Relaxed structures: MgRh6Si4

In MgRh6Si4, every Mg atom was replaced by Li, Al or Ba. Each began in the structure of MgRh6Si4, and the atoms and the lattice relaxed within its symmetry.

MgRh6Si4 (P-6m2), relaxed in SOGGA (VASP):
{"group": "P-6m2", "cell": {"a": 6.949, "c": 3.629}, "sites": [["Mg", "1a", 0, 0, 0], ["Rh", "3j", 0.5338, 0.0677, 0], ["Rh", "3k", 0.1939, 0.3878, 0.5], ["Si", "1c", "1/3", "2/3", 0], ["Si", "3k", 0.3982, 0.1991, 0.5]]}

MgRh6Si4 (P-6m2), relaxed in BLYP (VASP):
{"group": "P-6m2", "cell": {"a": 7.184, "c": 3.693}, "sites": [["Mg", "1a", 0, 0, 0], ["Rh", "3j", 0.5339, 0.0677, 0], ["Rh", "3k", 0.1895, 0.379, 0.5], ["Si", "1c", "1/3", "2/3", 0], ["Si", "3k", 0.3951, 0.1975, 0.5]]}

MgRh6Si4 (P-6m2), relaxed in r2SCAN+SOC (our DFT code):
{"group": "P-6m2", "cell": {"a": 6.989, "c": 3.647}, "sites": [["Mg", "1a", 0, 0, 0], ["Rh", "3j", 0.5338, 0.0675, 0], ["Rh", "3k", 0.193, 0.386, 0.5], ["Si", "1c", "1/3", "2/3", 0], ["Si", "3k", 0.3978, 0.1989, 0.5]]}

MgRh6Si4 (P-6m2), relaxed in HSE06 (our DFT code):
{"group": "P-6m2", "cell": {"a": 6.958, "c": 3.631}, "sites": [["Mg", "1a", 0, 0, 0], ["Rh", "3j", 0.5338, 0.0676, 0], ["Rh", "3k", 0.1919, 0.3839, 0.5], ["Si", "1c", "1/3", "2/3", 0], ["Si", "3k", 0.3996, 0.1998, 0.5]]}

MgRh6Si4 (P-6m2), relaxed in vdW-DF-cx (SIESTA):
{"group": "P-6m2", "cell": {"a": 7.032, "c": 3.652}, "sites": [["Mg", "1a", 0, 0, 0], ["Rh", "3j", 0.5338, 0.0675, 0], ["Rh", "3k", 0.1933, 0.3867, 0.5], ["Si", "1c", "1/3", "2/3", 0], ["Si", "3k", 0.3968, 0.1984, 0.5]]}

LiRh6Si4 (P-6m2), relaxed in PBEsol (our DFT code):
{"group": "P-6m2", "cell": {"a": 6.979, "c": 3.605}, "sites": [["Li", "1a", 0, 0, 0], ["Rh", "3j", 0.534, 0.0681, 0], ["Rh", "3k", 0.1945, 0.3891, 0.5], ["Si", "1c", "1/3", "2/3", 0], ["Si", "3k", 0.3942, 0.1971, 0.5]]}

LiRh6Si4 (P-6m2), relaxed in SOGGA (VASP):
{"group": "P-6m2", "cell": {"a": 6.96, "c": 3.597}, "sites": [["Li", "1a", 0, 0, 0], ["Rh", "3j", 0.534, 0.0681, 0], ["Rh", "3k", 0.1949, 0.3898, 0.5], ["Si", "1c", "1/3", "2/3", 0], ["Si", "3k", 0.3948, 0.1974, 0.5]]}

LiRh6Si4 (P-6m2), relaxed in BLYP (VASP):
{"group": "P-6m2", "cell": {"a": 7.173, "c": 3.688}, "sites": [["Li", "1a", 0, 0, 0], ["Rh", "3j", 0.534, 0.068, 0], ["Rh", "3k", 0.1924, 0.3847, 0.5], ["Si", "1c", "1/3", "2/3", 0], ["Si", "3k", 0.3918, 0.1959, 0.5]]}

LiRh6Si4 (P-6m2), relaxed in r2SCAN+SOC (our DFT code):
{"group": "P-6m2", "cell": {"a": 6.992, "c": 3.628}, "sites": [["Li", "1a", 0, 0, 0], ["Rh", "3j", 0.5339, 0.0677, 0], ["Rh", "3k", 0.1945, 0.389, 0.5], ["Si", "1c", "1/3", "2/3", 0], ["Si", "3k", 0.3955, 0.1978, 0.5]]}

LiRh6Si4 (P-6m2), relaxed in HSE06 (our DFT code):
{"group": "P-6m2", "cell": {"a": 6.97, "c": 3.598}, "sites": [["Li", "1a", 0, 0, 0], ["Rh", "3j", 0.5339, 0.0677, 0], ["Rh", "3k", 0.193, 0.386, 0.5], ["Si", "1c", "1/3", "2/3", 0], ["Si", "3k", 0.3969, 0.1985, 0.5]]}

AlRh6Si4 (P-6m2), relaxed in PBEsol (our DFT code):
{"group": "P-6m2", "cell": {"a": 7.048, "c": 3.512}, "sites": [["Al", "1a", 0, 0, 0], ["Rh", "3j", 0.5334, 0.0669, 0], ["Rh", "3k", 0.1841, 0.3681, 0.5], ["Si", "1c", "1/3", "2/3", 0], ["Si", "3k", 0.3974, 0.1987, 0.5]]}

AlRh6Si4 (P-6m2), relaxed in SOGGA (VASP):
{"group": "P-6m2", "cell": {"a": 7.02, "c": 3.511}, "sites": [["Al", "1a", 0, 0, 0], ["Rh", "3j", 0.5335, 0.067, 0], ["Rh", "3k", 0.1855, 0.371, 0.5], ["Si", "1c", "1/3", "2/3", 0], ["Si", "3k", 0.3974, 0.1987, 0.5]]}

AlRh6Si4 (P-6m2), relaxed in BLYP (VASP):
{"group": "P-6m2", "cell": {"a": 7.365, "c": 3.489}, "sites": [["Al", "1a", 0, 0, 0], ["Rh", "3j", 0.5317, 0.0634, 0], ["Rh", "3k", 0.17, 0.3401, 0.5], ["Si", "1c", "1/3", "2/3", 0], ["Si", "3k", 0.3983, 0.1992, 0.5]]}

AlRh6Si4 (P-6m2), relaxed in r2SCAN+SOC (our DFT code):
{"group": "P-6m2", "cell": {"a": 7.075, "c": 3.517}, "sites": [["Al", "1a", 0, 0, 0], ["Rh", "3j", 0.5334, 0.0668, 0], ["Rh", "3k", 0.1828, 0.3656, 0.5], ["Si", "1c", "1/3", "2/3", 0], ["Si", "3k", 0.3976, 0.1988, 0.5]]}

AlRh6Si4 (P-6m2), relaxed in HSE06 (our DFT code):
{"group": "P-6m2", "cell": {"a": 7.034, "c": 3.511}, "sites": [["Al", "1a", 0, 0, 0], ["Rh", "3j", 0.5335, 0.067, 0], ["Rh", "3k", 0.1804, 0.3608, 0.5], ["Si", "1c", "1/3", "2/3", 0], ["Si", "3k", 0.4001, 0.2001, 0.5]]}

BaRh6Si4 (P-6m2), relaxed in SOGGA (VASP):
{"group": "P-6m2", "cell": {"a": 7.04, "c": 3.767}, "sites": [["Ba", "1a", 0, 0, 0], ["Rh", "3j", 0.5333, 0.0667, 0], ["Rh", "3k", 0.2028, 0.4057, 0.5], ["Si", "1c", "1/3", "2/3", 0], ["Si", "3k", 0.4117, 0.2058, 0.5]]}

BaRh6Si4 (P-6m2), relaxed in BLYP (VASP):
{"group": "P-6m2", "cell": {"a": 7.301, "c": 3.874}, "sites": [["Ba", "1a", 0, 0, 0], ["Rh", "3j", 0.5337, 0.0674, 0], ["Rh", "3k", 0.2029, 0.4058, 0.5], ["Si", "1c", "1/3", "2/3", 0], ["Si", "3k", 0.4121, 0.2061, 0.5]]}

BaRh6Si4 (P-6m2), relaxed in r2SCAN+SOC (our DFT code):
{"group": "P-6m2", "cell": {"a": 7.102, "c": 3.802}, "sites": [["Ba", "1a", 0, 0, 0], ["Rh", "3j", 0.5334, 0.0667, 0], ["Rh", "3k", 0.2031, 0.4063, 0.5], ["Si", "1c", "1/3", "2/3", 0], ["Si", "3k", 0.4149, 0.2075, 0.5]]}

BaRh6Si4 (P-6m2), relaxed in vdW-DF-cx (SIESTA):
{"group": "P-6m2", "cell": {"a": 7.106, "c": 3.82}, "sites": [["Ba", "1a", 0, 0, 0], ["Rh", "3j", 0.5332, 0.0663, 0], ["Rh", "3k", 0.2027, 0.4053, 0.5], ["Si", "1c", "1/3", "2/3", 0], ["Si", "3k", 0.4108, 0.2054, 0.5]]}
